Relaxed structures from a DFT study of atomic O adsorbed on bare TiN(100)

They can include metastable forms and reference structures, such as a clean host or a free molecule. Learned potentials proposed many of the starting structures, and made any amorphous part.

A slab (N52OTi52), relaxed in rev-vdW-DF2 with the first 52 atoms held:
105
Lattice="10.7851 0 0 0 10.7851 0 0 0 23.0322" pbc="T T F"
N 0 0 5.007
Ti 2.074 0.415 5.007
N 4.148 0.829 5.007
Ti 6.222 1.245 5.007
N 8.297 1.659 5.007
Ti 10.37 2.074 5.007
N 1.659 2.489 5.007
Ti 3.733 2.904 5.007
N 5.807 3.319 5.007
Ti 7.881 3.733 5.007
N 9.955 4.148 5.007
Ti 1.245 4.563 5.007
N 3.319 4.978 5.007
Ti 5.393 5.393 5.007
N 7.466 5.807 5.007
Ti 9.54 6.222 5.007
N 0.829 6.637 5.007
Ti 2.904 7.052 5.007
N 4.978 7.466 5.007
Ti 7.052 7.881 5.007
N 9.126 8.297 5.007
Ti 0.415 8.711 5.007
N 2.489 9.126 5.007
Ti 4.563 9.54 5.007
N 6.637 9.955 5.007
Ti 8.711 10.37 5.007
Ti 0 0 7.122
N 2.074 0.415 7.122
Ti 4.148 0.829 7.122
N 6.222 1.245 7.122
Ti 8.297 1.659 7.122
N 10.37 2.074 7.122
Ti 1.659 2.489 7.122
N 3.733 2.904 7.122
Ti 5.807 3.319 7.122
N 7.881 3.733 7.122
Ti 9.955 4.148 7.122
N 1.245 4.563 7.122
Ti 3.319 4.978 7.122
N 5.393 5.393 7.122
Ti 7.466 5.807 7.122
N 9.54 6.222 7.122
Ti 0.829 6.637 7.122
N 2.904 7.052 7.122
Ti 4.978 7.466 7.122
N 7.052 7.881 7.122
Ti 9.126 8.297 7.122
N 0.415 8.711 7.122
Ti 2.489 9.126 7.122
N 4.563 9.54 7.122
Ti 6.637 9.955 7.122
N 8.711 10.37 7.122
Ti 2.074 0.422 9.229
Ti 6.221 1.241 9.233
Ti 10.368 2.075 9.233
Ti 3.726 2.95 9.233
Ti 7.873 3.733 9.228
Ti 1.29 4.571 9.233
N 3.319 4.978 9.232
Ti 5.347 5.385 9.233
Ti 9.548 6.222 9.228
Ti 2.912 7.006 9.232
Ti 7.054 7.88 9.233
Ti 0.415 8.714 9.233
Ti 4.563 9.533 9.228
Ti 8.711 10.37 9.232
N 0.002 0.002 9.252
N 4.146 0.837 9.259
N 8.294 1.661 9.252
N 1.66 2.491 9.255
N 5.804 3.319 9.255
N 9.964 4.151 9.259
N 7.459 5.804 9.259
N 0.832 6.637 9.255
N 4.978 7.463 9.255
N 9.128 8.295 9.252
N 2.491 9.118 9.259
N 6.635 9.954 9.252
Ti 0.003 0.001 11.245
Ti 4.148 0.821 11.245
Ti 8.295 1.662 11.245
Ti 1.662 2.495 11.247
Ti 5.802 3.322 11.247
Ti 9.946 4.149 11.245
Ti 7.476 5.807 11.245
Ti 0.836 6.633 11.247
Ti 4.975 7.46 11.247
Ti 9.126 8.293 11.245
Ti 2.489 9.135 11.245
Ti 6.634 9.954 11.245
N 2.075 0.418 11.391
N 6.219 1.243 11.391
N 10.368 2.078 11.391
N 3.737 2.886 11.36
N 7.877 3.734 11.391
N 1.227 4.559 11.36
N 5.41 5.396 11.361
N 9.545 6.221 11.391
N 2.899 7.07 11.36
N 7.054 7.878 11.391
N 0.418 8.713 11.391
N 4.562 9.537 11.391
N 8.711 10.37 11.394
Ti 3.319 4.977 11.867
O 3.319 4.977 13.515

A slab (N52OTi52), relaxed in vdW-DF2 with the first 52 atoms held:
105
Lattice="11.0371 0 0 0 11.0371 0 0 0 23.5704" pbc="T T F"
N 0 0 5.124
Ti 2.122 0.424 5.124
N 4.245 0.849 5.124
Ti 6.367 1.274 5.124
N 8.491 1.698 5.124
Ti 10.613 2.122 5.124
N 1.698 2.547 5.124
Ti 3.821 2.972 5.124
N 5.943 3.396 5.124
Ti 8.065 3.821 5.124
N 10.188 4.245 5.124
Ti 1.274 4.67 5.124
N 3.396 5.094 5.124
Ti 5.519 5.519 5.124
N 7.641 5.943 5.124
Ti 9.763 6.367 5.124
N 0.849 6.792 5.124
Ti 2.972 7.217 5.124
N 5.094 7.641 5.124
Ti 7.217 8.065 5.124
N 9.339 8.491 5.124
Ti 0.424 8.915 5.124
N 2.547 9.339 5.124
Ti 4.67 9.763 5.124
N 6.792 10.188 5.124
Ti 8.915 10.613 5.124
Ti 0 0 7.288
N 2.122 0.424 7.288
Ti 4.245 0.849 7.288
N 6.367 1.274 7.288
Ti 8.491 1.698 7.288
N 10.613 2.122 7.288
Ti 1.698 2.547 7.288
N 3.821 2.972 7.288
Ti 5.943 3.396 7.288
N 8.065 3.821 7.288
Ti 10.188 4.245 7.288
N 1.274 4.67 7.288
Ti 3.396 5.094 7.288
N 5.519 5.519 7.288
Ti 7.641 5.943 7.288
N 9.763 6.367 7.288
Ti 0.849 6.792 7.288
N 2.972 7.217 7.288
Ti 5.094 7.641 7.288
N 7.217 8.065 7.288
Ti 9.339 8.491 7.288
N 0.424 8.915 7.288
Ti 2.547 9.339 7.288
N 4.67 9.763 7.288
Ti 6.792 10.188 7.288
N 8.915 10.613 7.288
Ti 2.123 0.435 9.447
Ti 8.055 3.821 9.446
N 3.396 5.094 9.427
Ti 9.774 6.366 9.446
Ti 4.668 9.752 9.446
N 0.003 0.003 9.48
N 4.243 0.856 9.489
Ti 6.365 1.27 9.452
N 8.488 1.701 9.48
Ti 10.61 2.124 9.452
N 1.699 2.55 9.482
Ti 3.811 3.03 9.46
N 5.939 3.397 9.482
N 10.196 4.247 9.489
Ti 1.332 4.679 9.46
Ti 5.461 5.51 9.46
N 7.634 5.94 9.489
N 0.852 6.792 9.482
Ti 2.981 7.159 9.459
N 5.094 7.638 9.482
Ti 7.22 8.063 9.452
N 9.342 8.488 9.48
Ti 0.426 8.918 9.452
N 2.549 9.332 9.489
N 6.79 10.186 9.48
Ti 8.915 10.613 9.451
Ti 0.004 0.002 11.516
Ti 4.246 0.839 11.516
Ti 8.488 1.701 11.516
Ti 1.704 2.557 11.516
Ti 5.933 3.403 11.516
Ti 10.178 4.244 11.516
Ti 7.652 5.944 11.516
Ti 0.859 6.785 11.516
Ti 5.087 7.63 11.516
Ti 9.341 8.487 11.516
Ti 2.546 9.35 11.516
Ti 6.789 10.186 11.516
N 2.123 0.427 11.648
N 6.364 1.272 11.647
N 10.611 2.127 11.647
N 3.824 2.958 11.624
N 8.062 3.822 11.648
N 1.26 4.666 11.624
N 5.532 5.522 11.625
N 9.767 6.366 11.648
N 2.968 7.23 11.624
N 7.219 8.062 11.647
N 0.429 8.917 11.647
N 4.668 9.761 11.648
N 8.915 10.613 11.649
Ti 3.396 5.093 12.201
O 3.396 5.093 13.866

A slab (N52OTi52), relaxed in RPBE with the first 52 atoms held:
105
Lattice="10.896 0 0 0 10.896 0 0 0 23.2691" pbc="T T F"
N 0 0 5.058
Ti 2.095 0.419 5.058
N 4.191 0.838 5.058
Ti 6.286 1.258 5.058
N 8.382 1.676 5.058
Ti 10.477 2.095 5.058
N 1.676 2.514 5.058
Ti 3.772 2.934 5.058
N 5.867 3.353 5.058
Ti 7.962 3.772 5.058
N 10.057 4.191 5.058
Ti 1.258 4.61 5.058
N 3.353 5.029 5.058
Ti 5.448 5.448 5.058
N 7.543 5.867 5.058
Ti 9.639 6.286 5.058
N 0.838 6.706 5.058
Ti 2.934 7.124 5.058
N 5.029 7.543 5.058
Ti 7.124 7.962 5.058
N 9.22 8.382 5.058
Ti 0.419 8.801 5.058
N 2.514 9.22 5.058
Ti 4.61 9.639 5.058
N 6.706 10.057 5.058
Ti 8.801 10.477 5.058
Ti 0 0 7.195
N 2.095 0.419 7.195
Ti 4.191 0.838 7.195
N 6.286 1.258 7.195
Ti 8.382 1.676 7.195
N 10.477 2.095 7.195
Ti 1.676 2.514 7.195
N 3.772 2.934 7.195
Ti 5.867 3.353 7.195
N 7.962 3.772 7.195
Ti 10.057 4.191 7.195
N 1.258 4.61 7.195
Ti 3.353 5.029 7.195
N 5.448 5.448 7.195
Ti 7.543 5.867 7.195
N 9.639 6.286 7.195
Ti 0.838 6.706 7.195
N 2.934 7.124 7.195
Ti 5.029 7.543 7.195
N 7.124 7.962 7.195
Ti 9.22 8.382 7.195
N 0.419 8.801 7.195
Ti 2.514 9.22 7.195
N 4.61 9.639 7.195
Ti 6.706 10.057 7.195
N 8.801 10.477 7.195
N 0.002 0.002 9.344
Ti 2.095 0.428 9.328
Ti 6.284 1.254 9.332
N 8.38 1.679 9.344
Ti 10.474 2.097 9.332
N 1.677 2.518 9.349
Ti 3.764 2.985 9.334
N 5.863 3.354 9.349
Ti 7.953 3.771 9.326
Ti 1.308 4.618 9.334
N 3.353 5.029 9.32
Ti 5.397 5.44 9.334
Ti 9.648 6.286 9.326
N 0.842 6.705 9.349
Ti 2.942 7.074 9.333
N 5.028 7.539 9.349
Ti 7.127 7.961 9.332
N 9.222 8.38 9.344
Ti 0.42 8.804 9.332
Ti 4.609 9.629 9.326
N 6.703 10.056 9.344
Ti 8.801 10.477 9.331
N 4.189 0.846 9.353
N 10.066 4.193 9.353
N 7.535 5.864 9.353
N 2.517 9.212 9.353
Ti 0.004 0 11.352
Ti 4.191 0.827 11.352
Ti 8.38 1.679 11.352
Ti 1.679 2.52 11.355
Ti 5.862 3.356 11.355
Ti 10.046 4.191 11.352
Ti 7.555 5.867 11.352
Ti 0.843 6.701 11.355
Ti 5.026 7.538 11.355
Ti 9.22 8.378 11.352
Ti 2.514 9.232 11.352
Ti 6.702 10.057 11.352
N 2.095 0.422 11.516
N 6.284 1.254 11.515
N 10.474 2.099 11.515
N 3.776 2.914 11.486
N 7.958 3.772 11.516
N 1.238 4.605 11.486
N 5.468 5.452 11.487
N 9.643 6.285 11.516
N 2.929 7.144 11.486
N 7.128 7.96 11.515
N 0.422 8.804 11.515
N 4.609 9.635 11.516
N 8.801 10.477 11.518
Ti 3.353 5.028 12.02
O 3.353 5.028 13.672
